Relaxed structures from a DFT study of these cases:
- bis(ethylcyclopentadienyl)ruthenium adsorbed on a full inhibitor layer of CF3COOH (bound by CF3COOH + OH* → C2O2F3* + H2O; 3.4 per nm²) on amorphous SiO2 with 4.1 OH per nm²
- the reaction [C2F3O2]* + Ru(EtCp)2 → EtCp* + [C2F3O2]Ru(EtCp) (Ru(EtCp)2 = bis(ethylcyclopentadienyl)ruthenium) at a full inhibitor layer of CF3COOH (bound by CF3COOH + OH* → C2O2F3* + H2O; 3.4 per nm²) on amorphous SiO2 with 4.1 OH per nm²
- the reaction O-H* + Ru(EtCp)2 → O-Ru(EtCp)* + EtCpH (Ru(EtCp)2 = bis(ethylcyclopentadienyl)ruthenium) at a full inhibitor layer of CF3COOH (bound by CF3COOH + OH* → C2O2F3* + H2O; 3.4 per nm²) on amorphous SiO2 with 4.1 OH per nm²
- bis(ethylcyclopentadienyl)ruthenium adsorbed on a full inhibitor layer of CF3COOH (bound by CF3COOH + OH* → C2O2F3* + H2O; 3.4 per nm²), less one molecule per cell, on amorphous SiO2 with 4.1 OH per nm²
- the reaction [C2F3O2]* + Ru(EtCp)2 → EtCp* + [C2F3O2]Ru(EtCp) (Ru(EtCp)2 = bis(ethylcyclopentadienyl)ruthenium) at a full inhibitor layer of CF3COOH (bound by CF3COOH + OH* → C2O2F3* + H2O; 3.4 per nm²), less one molecule per cell, on amorphous SiO2 with 4.1 OH per nm²
- the reaction O-H* + Ru(EtCp)2 → O-Ru(EtCp)* + EtCpH (Ru(EtCp)2 = bis(ethylcyclopentadienyl)ruthenium) at a full inhibitor layer of CF3COOH (bound by CF3COOH + OH* → C2O2F3* + H2O; 3.4 per nm²), less one molecule per cell, on amorphous SiO2 with 4.1 OH per nm²

They can include metastable forms and reference structures, such as a clean host or a free molecule. Learned potentials proposed many of the starting structures, and made any amorphous part.

A slab (C22F12H26O64RuSi29), relaxed in r2SCAN+rVV10 with the first 34 atoms held:
154
Lattice="12.0481 0 0 -0.1842 12.0409 0 0 0 30" pbc="T T F"
H 6.495 8.504 6
H 1.397 2.37 6.221
H 5.891 4.253 6.189
H 11.44 11.547 6.236
O 0.269 11.591 6.618
O 0.771 2.226 6.933
O 8.161 3.645 7.092
H 10.633 4.226 7.212
Si 6.606 3.958 7.436
Si 6.571 8.685 7.449
Si 0.771 0.764 7.654
O 7.192 10.182 7.744
H 2.94 4.14 7.884
Si 9.444 3.98 8.027
O 5.941 2.668 8.148
O 7.549 7.546 8.092
O 5.076 8.57 8.086
O 2.237 0.405 8.21
O 6.488 5.182 8.481
O 9.145 0.083 8.704
O 11.695 0.874 8.784
O 9.067 5.368 8.81
O 3.884 10.753 8.875
O 9.703 2.679 8.951
Si 7.654 6.183 8.968
Si 7.948 10.878 9.001
Si 3.326 0.06 9.346
Si 10.2 1.178 9.301
Si 4.285 9.267 9.312
O 8.806 9.659 9.647
O 2.968 8.441 9.835
O 6.863 11.426 10.101
O 5.329 9.28 10.562
O 2.308 11.819 10.685
Si 3.007 4.304 9.329
O 3.018 5.9 9.457
O 4.473 1.162 9.656
Si 5.355 2.517 9.661
O 4.374 3.745 9.988
O 1.788 3.619 10.149
O 7.308 6.462 10.514
Si 2.849 7.021 10.577
O 6.529 2.626 10.791
O 10.34 1.106 10.906
Si 9.191 9.488 11.218
O 1.414 6.768 11.297
O 10.669 10.033 11.487
O 11.742 3.283 11.581
O 4.136 7.033 11.579
Si 1.317 3.321 11.675
O 9.018 7.971 11.735
Si 7.092 11.49 11.714
O 9.038 3.181 11.759
Si 10.456 2.375 11.918
Si 7.678 7.086 11.944
Si 4.975 8.395 11.92
Si 7.602 2.451 11.988
Si 2.013 0.301 12.137
O 7.93 0.872 12.09
O 8.162 10.361 12.093
O 1.991 1.931 12.184
O 0.318 11.836 12.327
O 6.415 7.942 12.516
O 1.738 4.571 12.651
O 5.842 11.318 12.725
Si 1.219 6.111 12.78
Si 11.426 10.627 12.781
O 4.01 9.242 12.893
O 8.014 5.91 12.994
O 2.764 11.605 13.233
O 0.243 9.378 13.323
O 10.705 1.828 13.411
O 11.755 6.077 13.413
O 7.09 2.836 13.49
O 1.951 7.237 13.704
O 10.378 11.258 13.878
Si 3.375 10.291 13.959
Si 1.158 8.513 14.342
Si 5.937 11.331 14.381
Si 10.256 0.703 14.457
F 4.564 5.726 14.535
Si 8.596 5.655 14.464
O 9.262 4.203 14.588
Si 7.362 1.909 14.8
O 6.194 0.823 14.872
O 8.761 1.101 14.904
Si 11.282 6.562 14.898
O 9.687 6.786 14.873
O 2.275 9.531 14.885
O 7.226 10.543 14.92
O 4.555 10.738 14.948
O 1.125 1.154 15.018
H 7.15 9.598 15.105
O 0.079 7.859 15.378
H 9.512 3.887 15.481
O 7.271 5.7 15.486
O 6.659 7.867 15.472
C 6.405 6.7 15.574
C 4.954 6.186 15.736
O 1.707 5.17 15.78
O 11.119 0.799 15.887
C 0.398 0.861 15.925
O 11.529 5.392 16.067
F 4.148 7.178 16.099
O 7.145 2.796 16.191
H 9.224 8.929 16.254
C 0.707 5.005 16.415
F 4.865 5.199 16.622
H 7.635 11.915 16.966
O 9.16 3.29 17.08
F 1.195 11.17 17.123
C 7.968 3.134 17.162
C 0.991 0.413 17.28
C 9.443 8.76 17.296
H 5.723 9.93 17.43
H 4.821 0.145 17.617
F 2.063 1.137 17.578
H 11.406 9.797 17.569
F -0.019 3.136 17.652
C 0.675 4.283 17.778
H 7.688 7.56 18.026
C 10.595 9.232 17.996
H 3.506 10.884 17.982
C 7.733 11.799 18.033
F 1.901 3.998 18.187
C 8.636 8.037 18.229
F 0.135 0.461 18.293
C 4.411 11.384 18.324
C 5.57 10.392 18.41
H 9.815 0.849 18.509
C 7.226 3.441 18.485
F 6.934 4.757 18.496
F 6.095 2.757 18.604
F 0.071 5.036 18.698
C 8.988 0.246 18.846
Ru 8.799 10.104 18.87
C 6.841 11.037 18.858
H 5.319 9.581 19.101
H 4.209 11.842 19.294
C 10.494 8.806 19.355
F 8.009 3.185 19.524
C 9.278 8.064 19.509
H 11.215 9.009 20.131
C 7.365 11.078 20.191
C 8.575 11.838 20.182
H 9.19 6.331 20.724
H 7.71 7.265 20.684
C 8.799 7.356 20.737
H 9.386 0.007 21.035
H 6.913 10.608 21.052
C 9.202 8.034 22.04
H 10.288 8.071 22.148
H 8.831 9.06 22.067
H 8.803 7.496 22.9

A slab (C22F12H26O64RuSi29), relaxed in r2SCAN+rVV10 with the first 34 atoms held:
154
Lattice="12.0481 0 0 -0.1842 12.0409 0 0 0 30" pbc="T T F"
H 6.495 8.504 6
H 1.397 2.37 6.221
H 5.891 4.253 6.189
H 11.44 11.547 6.236
O 0.269 11.591 6.618
O 0.771 2.226 6.933
O 8.161 3.645 7.092
H 10.633 4.226 7.212
Si 6.606 3.958 7.436
Si 6.571 8.685 7.449
Si 0.771 0.764 7.654
O 7.192 10.182 7.744
H 2.94 4.14 7.884
Si 9.444 3.98 8.027
O 5.941 2.668 8.148
O 7.549 7.546 8.092
O 5.076 8.57 8.086
O 2.237 0.405 8.21
O 6.488 5.182 8.481
O 9.145 0.083 8.704
O 11.695 0.874 8.784
O 9.067 5.368 8.81
O 3.884 10.753 8.875
O 9.703 2.679 8.951
Si 7.654 6.183 8.968
Si 7.948 10.878 9.001
Si 3.326 0.06 9.346
Si 10.2 1.178 9.301
Si 4.285 9.267 9.312
O 8.806 9.659 9.647
O 2.968 8.441 9.835
O 6.863 11.426 10.101
O 5.329 9.28 10.562
O 2.308 11.819 10.685
Si 3.008 4.302 9.334
O 2.995 5.897 9.479
O 4.468 1.167 9.661
Si 5.358 2.519 9.663
O 4.383 3.754 9.985
O 1.805 3.593 10.16
O 7.316 6.458 10.518
Si 2.839 7.027 10.593
O 6.532 2.629 10.793
O 10.353 1.105 10.9
Si 9.2 9.486 11.214
O 1.412 6.776 11.332
O 10.688 10.019 11.468
O 11.749 3.295 11.583
O 4.131 7.041 11.59
O 9.051 3.183 11.747
Si 1.322 3.324 11.687
O 9.023 7.971 11.737
Si 7.103 11.494 11.713
Si 10.466 2.377 11.907
Si 4.977 8.402 11.922
Si 7.614 2.455 11.984
Si 7.683 7.085 11.951
Si 2.019 0.295 12.138
O 7.945 0.877 12.078
O 8.176 10.366 12.088
O 1.973 1.926 12.222
O 0.332 11.825 12.371
O 6.417 7.946 12.509
O 1.762 4.57 12.658
O 5.859 11.331 12.732
Si 1.24 6.109 12.818
Si 11.435 10.595 12.777
O 4.016 9.267 12.886
O 8.019 5.916 13.01
O 0.275 9.353 13.295
O 2.78 11.637 13.25
O 10.729 1.784 13.375
O 7.121 2.843 13.49
O 11.801 6.048 13.498
O 1.988 7.233 13.732
O 10.351 11.208 13.847
Si 3.397 10.311 13.963
Si 1.189 8.52 14.346
Si 10.27 0.664 14.418
Si 5.963 11.354 14.39
O 9.318 4.213 14.544
Si 8.647 5.667 14.463
Si 7.402 1.918 14.801
O 6.216 0.847 14.88
O 8.788 1.084 14.88
O 9.72 6.808 14.874
O 2.292 9.556 14.884
O 7.255 10.58 14.931
O 4.579 10.756 14.949
Si 11.316 6.586 14.966
H 7.209 9.621 15.058
O 6.9 7.883 15.342
H 9.738 3.904 15.367
O 0.109 7.901 15.39
O 7.351 5.697 15.539
O 11.28 0.713 15.743
O 0.023 2.829 15.696
C 6.608 6.774 15.702
F 4.307 7.214 15.815
C 0.062 1.695 16.073
O 1.713 5.381 16.098
H 9.56 9.293 16.088
O 7.23 2.809 16.19
O 11.514 5.516 16.223
F 1.797 0.131 16.42
F 4.928 5.224 16.411
C 5.263 6.507 16.422
C 0.69 5.254 16.7
H 8.017 0.074 17.01
C 1.164 1.158 17.016
O 9.297 3.129 17.045
C 8.1 3.082 17.149
C 9.793 9.063 17.117
F 2.052 2.103 17.286
H 5.956 10.033 17.334
H 11.672 10.228 17.485
H 5.029 0.225 17.618
F 5.357 6.926 17.691
H 8.131 7.685 17.747
C 10.91 9.561 17.858
H 3.716 10.947 17.939
C 9.043 8.211 17.987
C 7.927 11.928 18.069
F 0.635 0.715 18.16
C 0.624 4.866 18.194
C 5.793 10.444 18.334
C 4.626 11.435 18.293
F 11.889 3.803 18.405
F 7.001 4.738 18.398
C 7.391 3.448 18.475
H 9.971 1.008 18.651
F 6.316 2.699 18.692
F 1.838 4.606 18.661
Ru 9.061 10.229 18.784
C 7.055 11.078 18.827
C 9.158 0.353 18.928
F 0.113 5.9 18.883
H 5.543 9.598 18.98
C 10.84 9.02 19.178
C 9.682 8.182 19.268
H 4.434 11.853 19.284
F 8.226 3.331 19.496
H 11.543 9.214 19.973
C 7.571 11.035 20.162
C 8.75 11.839 20.225
H 9.714 6.356 20.342
H 8.169 7.183 20.356
C 9.248 7.347 20.431
H 7.13 10.485 20.981
H 9.364 12.004 21.097
C 9.592 7.946 21.789
H 10.671 8.047 21.917
H 9.149 8.938 21.89
H 9.222 7.314 22.597

A slab (C8F12H8O64Si29), relaxed in r2SCAN+rVV10 with the first 34 atoms held:
121
Lattice="12.0481 0 0 -0.1842 12.0409 0 0 0 27.5" pbc="T T F"
H 6.495 8.504 6
H 1.397 2.37 6.221
H 5.891 4.253 6.189
H 11.44 11.547 6.235
O 0.269 11.591 6.618
O 0.771 2.226 6.933
O 8.161 3.645 7.092
H 10.633 4.226 7.212
Si 6.606 3.958 7.436
Si 6.571 8.685 7.449
Si 0.771 0.764 7.654
O 7.192 10.182 7.743
H 2.94 4.14 7.884
Si 9.444 3.98 8.027
O 5.941 2.668 8.148
O 7.549 7.546 8.092
O 5.076 8.57 8.086
O 2.237 0.405 8.21
O 6.488 5.182 8.481
O 9.145 0.083 8.704
O 11.695 0.874 8.784
O 9.067 5.368 8.81
O 3.884 10.753 8.875
O 9.703 2.679 8.951
Si 7.654 6.183 8.968
Si 7.948 10.878 9
Si 3.326 0.06 9.347
Si 10.2 1.178 9.301
Si 4.285 9.267 9.312
O 8.806 9.659 9.647
O 2.968 8.441 9.835
O 6.863 11.426 10.101
O 5.329 9.28 10.562
O 2.308 11.819 10.685
Si 3.007 4.304 9.334
O 2.994 5.899 9.479
O 4.467 1.168 9.659
Si 5.357 2.519 9.663
O 4.383 3.755 9.983
O 1.805 3.599 10.164
O 7.319 6.459 10.519
Si 2.842 7.028 10.596
O 6.529 2.627 10.795
O 10.35 1.103 10.9
Si 9.209 9.488 11.21
O 1.416 6.781 11.337
O 10.697 10.025 11.453
O 11.744 3.294 11.578
O 4.137 7.041 11.587
O 9.045 3.181 11.741
Si 1.318 3.328 11.69
O 9.032 7.973 11.729
Si 7.105 11.486 11.715
Si 10.462 2.378 11.904
Si 7.692 7.089 11.948
Si 4.981 8.401 11.924
Si 7.612 2.45 11.984
Si 2.022 0.299 12.138
O 7.941 0.872 12.078
O 8.185 10.365 12.086
O 1.974 1.93 12.221
O 0.334 11.831 12.371
O 6.424 7.948 12.511
O 1.742 4.575 12.665
O 5.87 11.306 12.742
Si 1.229 6.117 12.822
Si 11.434 10.601 12.767
O 4.015 9.259 12.89
O 8.042 5.93 13.011
O 2.785 11.637 13.246
O 0.266 9.356 13.291
O 10.721 1.79 13.375
O 7.125 2.834 13.493
O 11.779 6.076 13.485
O 1.971 7.24 13.743
O 10.342 11.211 13.826
Si 3.394 10.309 13.964
Si 10.268 0.661 14.411
Si 1.174 8.53 14.351
Si 5.969 11.328 14.401
O 9.331 4.217 14.539
Si 8.642 5.665 14.474
F 4.59 5.644 14.656
Si 7.403 1.901 14.8
O 6.225 0.825 14.877
O 8.791 1.074 14.893
O 9.705 6.806 14.924
O 2.282 9.563 14.882
Si 11.306 6.594 14.962
O 7.249 10.541 14.956
O 4.575 10.747 14.953
H 7.19 9.584 15.083
H 9.783 3.916 15.345
O 0.085 7.92 15.397
O 7.316 5.666 15.495
O 6.716 7.836 15.453
C 6.458 6.674 15.592
O 11.285 0.694 15.729
O -0.001 2.819 15.718
C 5.012 6.169 15.819
O 1.733 5.321 15.975
C 0.054 1.679 16.077
F 4.216 7.177 16.149
O 7.209 2.806 16.177
O 11.546 5.511 16.2
F 1.82 0.147 16.392
C 0.737 5.228 16.626
F 4.954 5.23 16.759
C 1.157 1.138 17.013
C 8.06 3.138 17.13
O 9.26 3.151 17.061
F 2.023 2.094 17.321
F 0.626 0.65 18.136
C 0.729 4.877 18.131
C 7.345 3.596 18.425
F 11.977 3.843 18.405
F 6.086 3.179 18.492
F 7.356 4.939 18.468
F 1.956 4.601 18.55
F 0.277 5.944 18.81
F 8.01 3.138 19.484

A slab (C8F12H8O64Si29), relaxed in r2SCAN+rVV10 with the first 34 atoms held:
121
Lattice="12.0481 0 0 -0.1842 12.0409 0 0 0 27.5" pbc="T T F"
H 6.495 8.504 6
H 1.397 2.37 6.221
H 5.891 4.253 6.189
H 11.44 11.547 6.235
O 0.269 11.591 6.618
O 0.771 2.226 6.933
O 8.161 3.645 7.092
H 10.633 4.226 7.212
Si 6.606 3.958 7.436
Si 6.571 8.685 7.449
Si 0.771 0.764 7.654
O 7.192 10.182 7.743
H 2.94 4.14 7.884
Si 9.444 3.98 8.027
O 5.941 2.668 8.148
O 7.549 7.546 8.092
O 5.076 8.57 8.086
O 2.237 0.405 8.21
O 6.488 5.182 8.481
O 9.145 0.083 8.704
O 11.695 0.874 8.784
O 9.067 5.368 8.81
O 3.884 10.753 8.875
O 9.703 2.679 8.951
Si 7.654 6.183 8.968
Si 7.948 10.878 9
Si 3.326 0.06 9.347
Si 10.2 1.178 9.301
Si 4.285 9.267 9.312
O 8.806 9.659 9.647
O 2.968 8.441 9.835
O 6.863 11.426 10.101
O 5.329 9.28 10.562
O 2.308 11.819 10.685
Si 3.01 4.297 9.334
O 3.01 5.893 9.47
O 4.474 1.161 9.655
Si 5.359 2.513 9.661
O 4.382 3.745 9.988
O 1.801 3.603 10.163
O 7.298 6.465 10.512
Si 2.856 7.024 10.582
O 6.544 2.611 10.777
O 10.344 1.101 10.906
Si 9.186 9.474 11.216
O 1.42 6.797 11.305
O 10.664 10.011 11.489
O 11.736 3.276 11.576
O 4.142 7.035 11.582
Si 1.309 3.314 11.685
O 9.004 7.963 11.738
Si 7.087 11.491 11.707
O 9.044 3.166 11.785
Si 10.462 2.36 11.93
Si 7.66 7.078 11.949
Si 4.971 8.402 11.928
Si 7.605 2.432 11.983
Si 2.006 0.288 12.139
O 7.959 0.856 12.065
O 8.146 10.342 12.107
O 1.966 1.921 12.217
O 0.311 11.816 12.305
O 6.413 7.956 12.529
O 1.703 4.577 12.656
O 5.839 11.337 12.719
Si 1.189 6.12 12.766
Si 11.433 10.606 12.779
O 3.999 9.25 12.889
O 7.998 5.913 13.002
O 2.763 11.595 13.226
O 0.256 9.359 13.317
O 10.744 1.806 13.422
O 11.709 6.13 13.352
O 7.054 2.778 13.472
O 1.93 7.183 13.759
O 10.35 11.23 13.851
Si 3.364 10.288 13.971
H 7.782 10.079 14.186
Si 10.248 0.677 14.447
Si 1.15 8.496 14.363
Si 5.933 11.311 14.377
Si 8.54 5.702 14.495
O 9.16 4.222 14.596
O 5.504 5.095 14.588
Si 7.346 1.886 14.792
O 6.197 0.784 14.931
O 8.746 1.083 14.855
Si 11.273 6.557 14.868
O 9.681 6.787 14.897
O 2.274 9.509 14.894
O 7.185 10.419 14.86
O 4.547 10.745 14.95
O 1.068 0.348 15.226
C 6.005 5.831 15.38
O 0.048 7.858 15.383
H 9.479 3.896 15.457
O 7.316 6.032 15.573
F 4.932 7.893 15.592
O 11.737 5.268 15.819
O 11.011 0.728 15.925
C 0.242 0.417 16.092
O 7.162 2.813 16.162
C 5.158 6.757 16.283
F 3.985 6.194 16.555
F 0.287 3.009 17.015
C 7.972 3.172 17.138
O 9.17 3.292 17.083
C 11.601 5.267 17.153
F 5.762 7.076 17.422
C 0.569 0.045 17.555
F 0.287 10.747 17.652
C 0.384 4.12 17.765
F 1.673 4.484 17.795
O 10.965 6.043 17.797
F 1.812 0.403 17.857
F 6.183 4.336 18.151
F 11.781 0.591 18.433
C 7.17 3.47 18.424
F 6.624 2.339 18.881
F -0.016 3.843 18.994
F 7.951 3.986 19.356

A slab (C8F12H8O64Si29), relaxed in r2SCAN+rVV10 with the first 34 atoms held:
121
Lattice="12.0481 0 0 -0.1842 12.0409 0 0 0 27.5" pbc="T T F"
H 6.495 8.504 6
H 1.397 2.37 6.221
H 5.891 4.253 6.189
H 11.44 11.547 6.235
O 0.269 11.591 6.618
O 0.771 2.226 6.933
O 8.161 3.645 7.092
H 10.633 4.226 7.212
Si 6.606 3.958 7.436
Si 6.571 8.685 7.449
Si 0.771 0.764 7.654
O 7.192 10.182 7.743
H 2.94 4.14 7.884
Si 9.444 3.98 8.027
O 5.941 2.668 8.148
O 7.549 7.546 8.092
O 5.076 8.57 8.086
O 2.237 0.405 8.21
O 6.488 5.182 8.481
O 9.145 0.083 8.704
O 11.695 0.874 8.784
O 9.067 5.368 8.81
O 3.884 10.753 8.875
O 9.703 2.679 8.951
Si 7.654 6.183 8.968
Si 7.948 10.878 9
Si 3.326 0.06 9.347
Si 10.2 1.178 9.301
Si 4.285 9.267 9.312
O 8.806 9.659 9.647
O 2.968 8.441 9.835
O 6.863 11.426 10.101
O 5.329 9.28 10.562
O 2.308 11.819 10.685
Si 3.01 4.296 9.334
O 3.007 5.892 9.472
O 4.474 1.162 9.656
Si 5.359 2.514 9.661
O 4.382 3.745 9.988
O 1.802 3.597 10.161
O 7.296 6.465 10.512
Si 2.855 7.024 10.582
O 6.543 2.612 10.779
O 10.347 1.101 10.905
Si 9.186 9.474 11.217
O 1.419 6.8 11.305
O 10.664 10.008 11.492
O 11.737 3.277 11.576
O 4.141 7.036 11.583
Si 1.309 3.312 11.684
O 9.002 7.963 11.738
Si 7.087 11.492 11.707
O 9.044 3.166 11.785
Si 10.463 2.361 11.93
Si 7.656 7.08 11.948
Si 4.969 8.403 11.928
Si 7.606 2.432 11.983
Si 2.007 0.286 12.14
O 7.962 0.856 12.059
O 8.146 10.343 12.108
O 1.964 1.92 12.219
O 0.313 11.811 12.308
O 6.412 7.96 12.528
O 1.707 4.576 12.652
O 5.841 11.342 12.722
Si 1.191 6.118 12.765
Si 11.436 10.6 12.781
O 3.998 9.252 12.888
O 7.987 5.916 13.005
O 2.764 11.596 13.229
O 0.257 9.352 13.318
O 10.747 1.804 13.42
O 11.712 6.126 13.351
O 7.056 2.772 13.473
O 1.933 7.178 13.761
O 10.355 11.225 13.855
Si 3.364 10.287 13.973
H 7.789 10.091 14.188
Si 10.25 0.674 14.444
Si 1.152 8.491 14.365
Si 5.933 11.311 14.38
Si 8.541 5.704 14.493
O 9.166 4.226 14.575
O 5.517 5.046 14.639
O 8.744 1.067 14.842
Si 7.35 1.88 14.793
O 6.196 0.783 14.939
Si 11.273 6.553 14.866
O 9.682 6.791 14.89
O 2.275 9.506 14.894
O 7.181 10.413 14.861
O 4.547 10.742 14.952
O 1.059 0.286 15.258
H 9.509 3.89 15.422
C 6.016 5.807 15.409
O 0.051 7.851 15.385
O 7.326 6.031 15.581
F 4.881 7.841 15.574
O 11.732 5.263 15.817
O 11.007 0.743 15.924
C 0.228 0.409 16.113
O 7.194 2.805 16.17
C 5.164 6.74 16.3
F 4.017 6.148 16.624
F 0.433 3.047 16.98
O 9.236 3.243 17.037
C 8.037 3.155 17.121
C 11.553 5.238 17.146
F 5.786 7.122 17.409
C 0.534 0.087 17.593
F 0.241 10.796 17.741
C 0.367 4.125 17.779
O 10.866 5.979 17.778
F 1.775 0.447 17.899
F 1.614 4.591 17.941
F 6.293 4.362 18.164
F 11.737 0.673 18.437
C 7.279 3.491 18.424
F 6.739 2.375 18.924
F 11.935 3.76 18.954
F 8.095 4.019 19.318

A slab (C22F12H26O64RuSi29), relaxed in r2SCAN+rVV10 with the first 34 atoms held:
154
Lattice="12.0481 0 0 -0.1842 12.0409 0 0 0 30" pbc="T T F"
H 6.495 8.504 6
H 1.397 2.37 6.221
H 5.891 4.253 6.189
H 11.44 11.547 6.236
O 0.269 11.591 6.618
O 0.771 2.226 6.933
O 8.161 3.645 7.092
H 10.633 4.226 7.212
Si 6.606 3.958 7.436
Si 6.571 8.685 7.449
Si 0.771 0.764 7.654
O 7.192 10.182 7.744
H 2.94 4.14 7.884
Si 9.444 3.98 8.027
O 5.941 2.668 8.148
O 7.549 7.546 8.092
O 5.076 8.57 8.086
O 2.237 0.405 8.21
O 6.488 5.182 8.481
O 9.145 0.083 8.704
O 11.695 0.874 8.784
O 9.067 5.368 8.81
O 3.884 10.753 8.875
O 9.703 2.679 8.951
Si 7.654 6.183 8.968
Si 7.948 10.878 9.001
Si 3.326 0.06 9.346
Si 10.2 1.178 9.301
Si 4.285 9.267 9.312
O 8.806 9.659 9.647
O 2.968 8.441 9.835
O 6.863 11.426 10.101
O 5.329 9.28 10.562
O 2.308 11.819 10.685
Si 2.995 4.307 9.333
O 3.002 5.899 9.486
O 4.472 1.164 9.662
Si 5.347 2.523 9.656
O 4.361 3.745 9.983
O 1.783 3.617 10.165
O 7.283 6.506 10.49
Si 2.871 7.034 10.597
O 6.519 2.67 10.779
O 10.318 1.061 10.904
Si 9.253 9.498 11.19
O 1.432 6.815 11.325
O 10.756 9.989 11.413
O 11.729 3.235 11.569
O 4.157 7.054 11.59
O 9.048 3.134 11.718
Si 1.296 3.309 11.681
O 9.051 7.991 11.708
Si 7.104 11.441 11.747
Si 10.453 2.324 11.919
Si 7.713 7.102 11.91
Si 5.009 8.407 11.944
Si 7.593 2.458 11.959
Si 2.002 0.301 12.125
O 7.833 0.876 12.089
O 8.294 10.424 12.08
O 1.99 1.935 12.22
O 0.296 11.87 12.276
O 6.467 7.96 12.522
O 1.65 4.571 12.671
Si 11.488 10.596 12.714
O 8.199 5.876 12.829
Si 1.143 6.116 12.758
O 4.033 9.229 12.937
O 6.007 11.11 12.895
O 0.375 9.378 13.207
O 2.723 11.571 13.208
O 11.64 6.154 13.298
O 10.737 1.741 13.399
O 7.161 2.881 13.483
O 5.606 5.426 13.611
O 1.87 7.122 13.82
O 10.413 11.156 13.826
Si 3.347 10.288 13.971
O 9.523 4.09 14.275
Si 8.661 5.443 14.281
Si 1.128 8.495 14.334
Si 10.25 0.589 14.399
Si 5.945 11.293 14.573
O 6.112 0.894 14.739
Si 7.382 1.842 14.717
C 5.991 5.23 14.72
O 8.734 0.962 14.782
Si 11.226 6.562 14.828
O 2.281 9.458 14.899
O 9.613 6.584 14.975
O 4.442 10.84 14.98
H 9.82 3.738 15.134
O 7.258 5.227 15.172
O 1.024 0 15.313
O -0.104 7.946 15.267
H 7.417 8.5 15.372
O 7 10.622 15.527
F 3.842 5.581 15.614
H 9.562 9.606 15.75
F 4.662 3.583 15.758
C 4.962 4.891 15.826
O 11.788 5.347 15.826
O 11.015 0.725 15.887
F 1.198 3.112 15.972
H 4.821 8.327 15.991
C 0.199 0.309 16.125
O 7.318 2.694 16.172
H 7.256 6.955 16.252
C 7.091 8.03 16.297
C 0.777 5.35 16.672
C 5.664 8.348 16.668
O 9.443 3.194 16.768
C 9.85 9.762 16.789
H 5.413 0.874 16.855
H 10.938 9.759 16.851
C 8.258 3.114 16.983
C 1.121 3.896 17.059
F 5.401 5.163 17.055
O 1.361 6.289 17.116
H 9.465 10.742 17.081
H 9.71 7.714 17.448
C 7.775 8.567 17.533
C 0.537 0.22 17.635
Ru 6.378 10.278 17.638
C 5.783 0.33 17.707
H 8.026 0.695 17.687
F 2.278 3.842 17.706
C 9.255 8.686 17.686
F 1.585 1.004 17.914
F 0.157 3.408 17.856
F 0.705 11.002 17.933
C 5.537 8.313 18.063
C 7.157 0.261 18.159
F 11.569 0.569 18.425
C 7.737 3.599 18.359
F 7.817 4.939 18.394
H 3.751 11.429 18.485
F 6.489 3.236 18.621
H 4.617 8.255 18.625
C 6.86 8.433 18.607
C 4.814 11.594 18.573
H 9.5 8.89 18.733
F 8.533 3.117 19.321
C 7.029 11.499 19.326
C 5.688 11.027 19.555
H 9.128 11.366 19.583
H 7.108 8.452 19.659
C 8.224 11.266 20.189
H 5.391 10.373 20.362
H 8.211 10.242 20.573
H 8.493 1.235 21.008
C 8.452 0.206 21.364
H 9.33 0.023 21.984
H 7.564 0.102 21.99
